Relaxed crystal structures

HfV2O6 (P42/mnm), relaxed in r2SCAN+U:
{"group": "P4_2/mnm", "cell": {"a": 4.587, "c": 9.157}, "sites": [["Hf", "2a", 0, 0, 0], ["V", "4e", 0, 0, 0.3365], ["O", "4f", 0.3143, 0.3143, 0], ["O", "8j", 0.2895, 0.2895, 0.3268]]}
